Relaxed structures: P63/mmc ZrNi3(0001) on Pm-3m YAg(110)

4 cells of ZrNi3(0001) on 5 of YAg(110), with [11-20] along [1-10]; the film is strained by −0.7% and −2.7% in the plane and +1.6% along its normal. The learned potential PET-MAD placed the film on the substrate, for up to three pairs of terminations. DFT then relaxed up to 6 Å on each side of the interface, with the rest of the substrate held and the rest of the film rigid, and the same atoms of each slab alone.

The interface (25 Ag, 72 Ni, 25 Y and 24 Zr atoms), relaxed in r2SCAN+rVV10:
146
Lattice="0 5.1053 0 -18.05 0 0 0 0 38.4" pbc="T T F"
Y -14.439 5.102 7.455
Y -10.829 5.102 7.455
Y -7.219 5.102 7.455
Y -3.609 5.102 7.455
Y 0.001 5.102 7.455
Ag -16.246 2.549 7.672
Ag -12.636 2.549 7.672
Ag -9.026 2.549 7.672
Ag -5.416 2.549 7.672
Ag -1.806 2.549 7.672
Ag -16.244 5.102 9.928
Ag -12.634 5.102 9.928
Ag -9.024 5.102 9.928
Ag -5.414 5.102 9.928
Ag -1.804 5.102 9.928
Y -14.441 2.548 10.036
Y -10.831 2.548 10.036
Y -7.221 2.548 10.036
Y -3.611 2.548 10.036
Y -0.001 2.548 10.036
Y -14.44 0 12.569
Y -10.83 0 12.569
Y -7.22 0 12.569
Y -3.61 0 12.569
Y 0 0 12.569
Ag -16.245 2.553 12.569
Ag -12.635 2.553 12.569
Ag -9.025 2.553 12.569
Ag -5.415 2.553 12.569
Ag -1.805 2.553 12.569
Ag -9.053 5.08 15.012
Ag -5.377 5.104 14.967
Y -7.209 2.513 15.058
Y -18.022 2.611 15.1
Y -14.442 2.632 15.069
Y -10.82 2.485 15.156
Y -3.621 2.502 15.164
Ag -12.591 5.06 15.16
Ag -1.833 5.053 15.156
Ag -16.236 0.047 15.288
Y -7.195 5.021 17.434
Ag -12.722 2.904 17.531
Ag -1.72 2.854 17.539
Ag -16.239 2.878 17.614
Ag -8.836 2.349 17.735
Y -3.806 4.925 17.721
Y -0.117 0.295 17.788
Y -14.324 0.381 17.78
Y -10.583 4.871 17.776
Ag -5.577 2.359 17.854
Ni -16.29 1.705 20.021
Ni -7.242 1.844 20.017
Ni -14.004 3.103 19.963
Ni -0.395 3.077 19.975
Ni -4.963 0.618 20.053
Ni -9.396 0.686 20.056
Zr -11.72 1.893 20.117
Zr -2.695 1.918 20.136
Ni -9.453 3.165 20.099
Ni -4.895 3.27 20.134
Ni -11.887 4.437 20.079
Ni -2.661 4.475 20.089
Ni -13.972 0.499 20.287
Ni -0.418 0.597 20.29
Zr -16.23 4.291 20.274
Zr -7.213 4.381 20.366
Ni -3.496 0.532 22.233
Ni -10.154 1.873 22.245
Ni -12.54 3.187 22.239
Zr -10.261 4.43 22.242
Ni -12.524 0.522 22.293
Ni -17.044 0.622 22.313
Ni -8.033 0.673 22.302
Ni -1.139 1.844 22.289
Zr -14.765 1.853 22.288
Zr -5.725 1.879 22.273
Ni -17.068 3.009 22.285
Ni -8.047 3.05 22.301
Ni -3.5 3.217 22.256
Ni -14.638 4.381 22.324
Ni -5.587 4.437 22.309
Zr -1.209 4.373 22.317
Ni -13.942 0.505 24.436
Ni -4.92 0.519 24.428
Ni -0.409 0.642 24.439
Ni -9.437 0.654 24.421
Ni -16.344 1.841 24.441
Zr -11.727 1.861 24.444
Ni -7.316 1.861 24.437
Zr -2.709 1.853 24.445
Ni -0.408 3.048 24.445
Ni -9.439 3.069 24.424
Ni -13.938 3.195 24.44
Ni -4.921 3.205 24.432
Ni -11.83 4.409 24.421
Ni -2.817 4.409 24.427
Zr -16.241 4.391 24.462
Zr -7.218 4.413 24.46
Ni -12.545 0.504 26.586
Ni -3.52 0.504 26.586
Ni -17.058 0.652 26.586
Ni -8.033 0.652 26.586
Zr -14.758 1.853 26.598
Ni -10.136 1.854 26.585
Zr -5.734 1.853 26.598
Ni -1.111 1.854 26.585
Ni -17.058 3.057 26.586
Ni -8.033 3.057 26.586
Ni -12.545 3.205 26.586
Ni -3.52 3.205 26.586
Ni -14.649 4.407 26.585
Zr -10.246 4.406 26.598
Ni -5.624 4.407 26.585
Zr -1.221 4.406 26.598
Zr -11.735 1.853 28.733
Zr -2.71 1.853 28.733
Zr -16.248 4.406 28.733
Zr -7.223 4.406 28.733
Ni -13.959 0.522 28.757
Ni -4.934 0.522 28.757
Ni -9.445 0.635 28.755
Ni -0.42 0.635 28.755
Ni -16.328 1.854 28.754
Ni -7.303 1.854 28.754
Ni -9.446 3.074 28.757
Ni -0.421 3.074 28.757
Ni -13.958 3.188 28.755
Ni -4.933 3.188 28.755
Ni -11.816 4.406 28.754
Ni -2.791 4.406 28.754
Ni -17.02 0.592 30.833
Ni -12.507 0.564 30.834
Ni -7.995 0.592 30.833
Ni -3.482 0.564 30.834
Ni -10.221 1.853 30.832
Ni -1.196 1.853 30.832
Ni -17.02 3.117 30.834
Ni -12.508 3.144 30.833
Ni -7.995 3.117 30.834
Ni -3.483 3.144 30.833
Ni -14.734 4.405 30.832
Ni -5.709 4.405 30.832
Zr -14.757 1.854 30.935
Zr -5.732 1.854 30.935
Zr -10.244 4.407 30.935
Zr -1.219 4.407 30.935

The strained slab of P63/mmc ZrNi3(0001) alone (72 Ni and 24 Zr atoms), relaxed in r2SCAN+rVV10:
96
Lattice="0 5.1053 0 -18.05 0 0 0 0 24" pbc="T T F"
Zr -11.716 1.857 6.611
Zr -2.691 1.857 6.611
Zr -16.228 4.41 6.611
Zr -7.203 4.41 6.611
Ni -13.978 0.591 6.696
Ni -9.465 0.571 6.696
Ni -4.953 0.591 6.696
Ni -0.44 0.571 6.696
Ni -16.217 1.857 6.699
Ni -7.192 1.857 6.699
Ni -13.978 3.124 6.696
Ni -9.466 3.143 6.696
Ni -4.953 3.124 6.696
Ni -0.44 3.143 6.696
Ni -11.705 4.41 6.699
Ni -2.68 4.41 6.699
Ni -12.52 0.521 8.761
Ni -3.495 0.521 8.761
Ni -17.032 0.641 8.761
Ni -8.007 0.641 8.761
Zr -14.742 1.857 8.811
Ni -10.141 1.857 8.765
Zr -5.717 1.857 8.811
Ni -1.116 1.857 8.765
Ni -17.032 3.074 8.761
Ni -8.007 3.074 8.761
Ni -12.52 3.193 8.761
Ni -3.495 3.193 8.761
Ni -14.653 4.41 8.765
Zr -10.229 4.41 8.811
Ni -5.628 4.41 8.765
Zr -1.205 4.41 8.811
Ni -13.927 0.506 10.937
Ni -4.902 0.506 10.937
Ni -9.414 0.656 10.937
Ni -0.389 0.656 10.937
Ni -16.337 1.857 10.937
Zr -11.713 1.857 10.911
Ni -7.312 1.857 10.937
Zr -2.689 1.857 10.911
Ni -9.414 3.059 10.937
Ni -0.389 3.059 10.937
Ni -13.927 3.208 10.937
Ni -4.902 3.208 10.937
Zr -16.226 4.41 10.911
Ni -11.824 4.41 10.937
Zr -7.201 4.41 10.911
Ni -2.799 4.41 10.937
Ni -12.529 0.507 13.075
Ni -3.504 0.507 13.075
Ni -17.041 0.655 13.074
Ni -8.017 0.655 13.074
Zr -14.742 1.856 13.086
Ni -10.12 1.857 13.074
Zr -5.717 1.856 13.086
Ni -1.095 1.857 13.074
Ni -17.042 3.06 13.075
Ni -8.017 3.06 13.075
Ni -12.529 3.208 13.074
Ni -3.504 3.208 13.074
Ni -14.633 4.41 13.074
Zr -10.23 4.409 13.086
Ni -5.608 4.41 13.074
Zr -1.205 4.409 13.086
Ni -13.942 0.525 15.246
Ni -4.917 0.525 15.246
Ni -9.429 0.638 15.244
Ni -0.404 0.638 15.244
Ni -16.312 1.857 15.243
Zr -11.719 1.857 15.222
Ni -7.287 1.857 15.243
Zr -2.694 1.857 15.222
Ni -9.43 3.078 15.246
Ni -0.405 3.078 15.246
Ni -13.941 3.191 15.244
Ni -4.916 3.191 15.244
Zr -16.231 4.409 15.222
Ni -11.8 4.41 15.243
Zr -7.206 4.409 15.222
Ni -2.775 4.41 15.243
Ni -17.004 0.595 17.322
Ni -12.491 0.568 17.323
Ni -7.979 0.595 17.322
Ni -3.466 0.568 17.323
Ni -10.205 1.856 17.32
Ni -1.18 1.856 17.32
Ni -17.004 3.12 17.323
Ni -12.492 3.148 17.322
Ni -7.979 3.12 17.323
Ni -3.467 3.148 17.322
Ni -14.718 4.409 17.32
Ni -5.693 4.409 17.32
Zr -14.741 1.857 17.423
Zr -5.716 1.857 17.423
Zr -10.228 4.41 17.423
Zr -1.203 4.41 17.423
